Relaxed crystal structures

BaF2 (P63/mmc), relaxed in r2SCAN+rVV10:
{"group": "P6_3/mmc", "cell": {"a": 4.389, "c": 5.91}, "sites": [["Ba", "2c", "1/3", "2/3", 0.25], ["F", "2a", 0, 0, 0], ["F", "2d", "1/3", "2/3", 0.75]]}

BaF2 (Cmc21), relaxed in r2SCAN+rVV10:
{"group": "Cmc2_1", "cell": {"a": 4.121, "b": 8.161, "c": 5.988}, "sites": [["Ba", "4a", 0, 0.3621, 0.25], ["F", "4a", 0, -0.0096, -0.0155], ["F", "4a", 0, 0.3227, 0.7198]]}

Ba2IF3 (P-3m1), relaxed in r2SCAN+rVV10:
{"group": "P-3m1", "cell": {"a": 4.464, "c": 8.072}, "sites": [["Ba", "2d", "1/3", "2/3", 0.3191], ["I", "1a", 0, 0, 0], ["F", "1b", 0, 0, 0.5], ["F", "2d", "1/3", "2/3", 0.6493]]}

Ba2BrF3 (P-3m1), relaxed in r2SCAN+rVV10:
{"group": "P-3m1", "cell": {"a": 4.434, "c": 7.57}, "sites": [["Ba", "2d", "1/3", "2/3", 0.3061], ["Br", "1a", 0, 0, 0], ["F", "1b", 0, 0, 0.5], ["F", "2d", "1/3", "2/3", 0.6602]]}
